Relaxed crystal structures

LiZn2AlSe4 (I-42m), relaxed in HSE06:
{"group": "I-42m", "cell": {"a": 5.756, "c": 11.123}, "sites": [["Li", "2a", 0, 0, 0], ["Zn", "4d", 0, 0.5, 0.25], ["Al", "2b", 0, 0, 0.5], ["Se", "8i", 0.2412, 0.2412, 0.3767]]}
